Relaxed structures from a DFT study of H2O2 adsorbed on β-Si3N4(0001) with 6.0 F and 6.0 NH per nm²

They can include metastable forms and reference structures, such as a clean host or a free molecule. Learned potentials proposed many of the starting structures, and made any amorphous part.

A slab (F9H29N60O2Si45), relaxed in r2SCAN+rVV10 with the first 60 atoms held:
145
Lattice="13.1581 0 0 -6.5791 11.3953 0 0 0 25" pbc="T T F"
H 10.907 0.976 5
H 6.859 1.361 5
H 1.971 1.461 5
H 4.328 4.775 5
H 0.28 5.159 5
H 8.55 5.26 5
H -2.251 8.573 5
H 6.859 8.957 5
H 1.971 9.058 5
H 4.546 1.866 5.36
H -0.657 2.727 5.36
H 9.268 3.005 5.359
H -2.033 5.664 5.36
H 5.922 6.525 5.36
H 2.689 6.803 5.359
H 4.546 9.463 5.36
H -0.657 10.323 5.36
H -3.89 10.602 5.359
N 8.772 0 6.197
Si 10.487 0.212 6.197
Si 7.731 1.379 6.197
Si 1.52 2.207 6.197
N -0.203 2.392 6.197
N 4.609 2.426 6.197
N 8.752 2.779 6.197
N 2.193 3.798 6.197
Si 3.908 4.011 6.197
Si 1.152 5.177 6.197
Si 8.099 6.006 6.197
N -1.97 6.225 6.197
N 6.376 6.191 6.197
N 2.173 6.577 6.197
N -4.386 7.597 6.197
Si -2.672 7.809 6.197
Si 7.731 8.975 6.197
Si 1.52 9.804 6.197
N -0.203 9.989 6.197
N 4.609 10.023 6.197
N -4.406 10.375 6.197
N 4.386 0 7.649
N 10.985 1.02 7.649
N 1.97 1.372 7.649
N 6.782 1.406 7.649
Si 5.059 1.591 7.649
Si -1.152 2.42 7.649
Si 9.251 3.586 7.649
N -2.193 3.799 7.649
N 4.406 4.818 7.649
N 0.203 5.205 7.649
N 8.549 5.171 7.649
Si -1.52 5.389 7.649
Si 5.427 6.218 7.649
Si 2.672 7.384 7.649
N 4.386 7.597 7.649
N -2.173 8.617 7.649
N 1.97 8.969 7.649
N 6.782 9.003 7.649
Si 5.059 9.188 7.649
Si -1.152 10.017 7.649
Si -3.908 11.183 7.649
Si 10.487 0.201 9.092
Si 7.738 1.385 9.093
Si 1.51 2.209 9.094
N -0.218 2.386 9.103
N 4.621 2.416 9.103
N 8.755 2.794 9.102
N 2.193 3.797 9.105
Si 3.911 3.999 9.094
Si 1.162 5.183 9.092
Si 8.088 6.011 9.092
N -1.957 6.215 9.103
N 6.36 6.186 9.106
N 2.178 6.592 9.105
N -4.385 7.599 9.107
Si -2.668 7.8 9.093
Si 7.739 8.985 9.093
Si 1.507 9.807 9.094
N -0.22 9.981 9.104
N 4.62 10.012 9.105
N -4.404 10.392 9.102
N 2.191 11.394 9.104
N 10.949 1.026 10.535
N 1.987 1.394 10.542
N 6.794 1.379 10.537
N 4.374 4.819 10.541
N 0.216 5.17 10.536
N 8.572 5.198 10.536
N -2.198 8.619 10.543
N 1.983 8.993 10.541
N 6.796 8.978 10.541
Si 5.076 1.588 10.57
Si -1.167 2.405 10.565
Si 9.244 3.604 10.566
Si -1.5 5.382 10.564
Si 5.414 6.202 10.572
Si 2.663 7.402 10.573
Si 5.077 9.187 10.573
Si -1.16 10.007 10.574
Si -3.911 11.197 10.57
N 4.387 0 10.656
N -2.194 3.798 10.661
N 4.385 7.597 10.674
N -0.151 2.362 11.941
N 4.599 2.482 11.949
N 8.698 2.748 11.941
N 6.435 6.152 11.947
N -1.97 6.283 11.942
N 2.109 6.541 11.946
N 4.609 10.097 11.946
N -4.445 10.335 11.949
Si 10.461 0.231 11.981
Si 7.729 1.361 11.983
Si 1.533 2.22 11.981
Si 3.888 4.014 11.984
Si 1.149 5.148 11.981
Si 8.121 6.015 11.981
Si -2.695 7.808 11.973
Si 7.736 8.956 11.983
Si 1.538 9.822 11.984
N -0.148 9.976 11.955
N 8.77 0.005 12.135
N 2.192 3.795 12.136
N 8.772 7.595 12.135
H 4.588 1.915 12.793
H -0.62 2.591 12.807
H 9.131 3.037 12.809
H -1.956 5.753 12.804
H 5.969 6.392 12.813
H 2.553 6.823 12.812
H 4.623 9.57 12.81
H -0.568 10.375 12.792
H -3.904 10.566 12.78
F 10.927 1.072 13.254
F 1.985 1.415 13.284
F 6.783 1.361 13.259
F 4.344 4.86 13.258
F 0.19 5.128 13.256
F 8.622 5.199 13.257
F -2.232 8.605 13.284
F 6.777 8.93 13.258
F 2.045 8.998 13.253
O 4.097 0.091 14.04
H -1.741 9.87 14.65
H 3.586 0.491 14.757
O -1.442 10.785 14.768

A slab (F9H29N60O2Si45), relaxed in r2SCAN+rVV10 with the first 60 atoms held:
145
Lattice="13.1581 0 0 -6.5791 11.3953 0 0 0 25" pbc="T T F"
H 10.907 0.976 5
H 6.859 1.361 5
H 1.971 1.461 5
H 4.328 4.775 5
H 0.28 5.159 5
H 8.55 5.26 5
H -2.251 8.573 5
H 6.859 8.957 5
H 1.971 9.058 5
H 4.546 1.866 5.36
H -0.657 2.727 5.36
H 9.268 3.005 5.359
H -2.033 5.664 5.36
H 5.922 6.525 5.36
H 2.689 6.803 5.359
H 4.546 9.463 5.36
H -0.657 10.323 5.36
H -3.89 10.602 5.359
N 8.772 0 6.197
Si 10.487 0.212 6.197
Si 7.731 1.379 6.197
Si 1.52 2.207 6.197
N -0.203 2.392 6.197
N 4.609 2.426 6.197
N 8.752 2.779 6.197
N 2.193 3.798 6.197
Si 3.908 4.011 6.197
Si 1.152 5.177 6.197
Si 8.099 6.006 6.197
N -1.97 6.225 6.197
N 6.376 6.191 6.197
N 2.173 6.577 6.197
N -4.386 7.597 6.197
Si -2.672 7.809 6.197
Si 7.731 8.975 6.197
Si 1.52 9.804 6.197
N -0.203 9.989 6.197
N 4.609 10.023 6.197
N -4.406 10.375 6.197
N 4.386 0 7.649
N 10.985 1.02 7.649
N 1.97 1.372 7.649
N 6.782 1.406 7.649
Si 5.059 1.591 7.649
Si -1.152 2.42 7.649
Si 9.251 3.586 7.649
N -2.193 3.799 7.649
N 4.406 4.818 7.649
N 0.203 5.205 7.649
N 8.549 5.171 7.649
Si -1.52 5.389 7.649
Si 5.427 6.218 7.649
Si 2.672 7.384 7.649
N 4.386 7.597 7.649
N -2.173 8.617 7.649
N 1.97 8.969 7.649
N 6.782 9.003 7.649
Si 5.059 9.188 7.649
Si -1.152 10.017 7.649
Si -3.908 11.183 7.649
Si 10.487 0.2 9.092
Si 7.738 1.385 9.093
Si 1.51 2.21 9.092
N -0.218 2.386 9.102
N 4.621 2.416 9.106
N 8.754 2.794 9.102
N 2.194 3.797 9.105
Si 3.911 4 9.094
Si 1.161 5.184 9.092
Si 8.089 6.011 9.092
N -1.957 6.215 9.103
N 6.36 6.187 9.105
N 2.177 6.593 9.105
N -4.385 7.599 9.106
Si -2.667 7.8 9.094
Si 7.739 8.984 9.093
Si 1.507 9.806 9.094
N -0.219 9.981 9.102
N 4.621 10.012 9.105
N -4.404 10.392 9.102
N 2.192 11.394 9.104
N 10.95 1.026 10.535
N 1.989 1.395 10.541
N 6.795 1.376 10.538
N 4.369 4.826 10.539
N 0.216 5.168 10.536
N 8.572 5.199 10.536
N -2.198 8.619 10.543
N 1.982 8.993 10.543
N 6.797 8.978 10.541
Si 5.078 1.588 10.574
Si -1.169 2.406 10.562
Si 9.243 3.605 10.566
Si -1.5 5.383 10.565
Si 5.415 6.204 10.572
Si 2.663 7.402 10.573
Si 5.08 9.187 10.573
Si -1.16 10.006 10.571
Si -3.91 11.196 10.569
N 4.387 0 10.654
N 10.963 3.798 10.66
N 4.386 7.599 10.674
N -0.152 2.366 11.938
N 8.697 2.747 11.942
N 6.438 6.154 11.946
N -1.969 6.283 11.942
N 2.11 6.539 11.947
N 4.613 10.097 11.947
N -4.446 10.338 11.949
Si 10.465 0.229 11.982
Si 7.734 1.357 11.982
Si 1.531 2.223 11.973
N 4.612 2.489 11.953
Si 3.892 4.018 11.983
Si 1.15 5.147 11.981
Si 8.125 6.018 11.981
Si -2.687 7.813 11.982
Si 7.739 8.955 11.983
Si 1.534 9.821 11.985
N -0.15 9.979 11.952
N 8.774 0.002 12.135
N 2.195 3.793 12.138
N -4.381 7.597 12.136
H 4.709 1.993 12.836
H -0.62 2.598 12.804
H 9.127 3.04 12.81
H -1.943 5.758 12.807
H 5.973 6.397 12.812
H 2.549 6.825 12.813
H 4.63 9.57 12.812
H -0.606 10.38 12.769
H -3.896 10.558 12.776
F 10.93 1.071 13.254
F 6.789 1.346 13.26
F 1.96 1.404 13.284
F 4.346 4.86 13.259
F 0.193 5.123 13.257
F 8.622 5.198 13.256
F -2.216 8.608 13.284
F 6.778 8.929 13.257
F 2.04 8.998 13.255
O -2.285 11.115 14.031
H 3.325 1.227 14.584
O 4.249 0.98 14.748
H -2.231 10.478 14.756
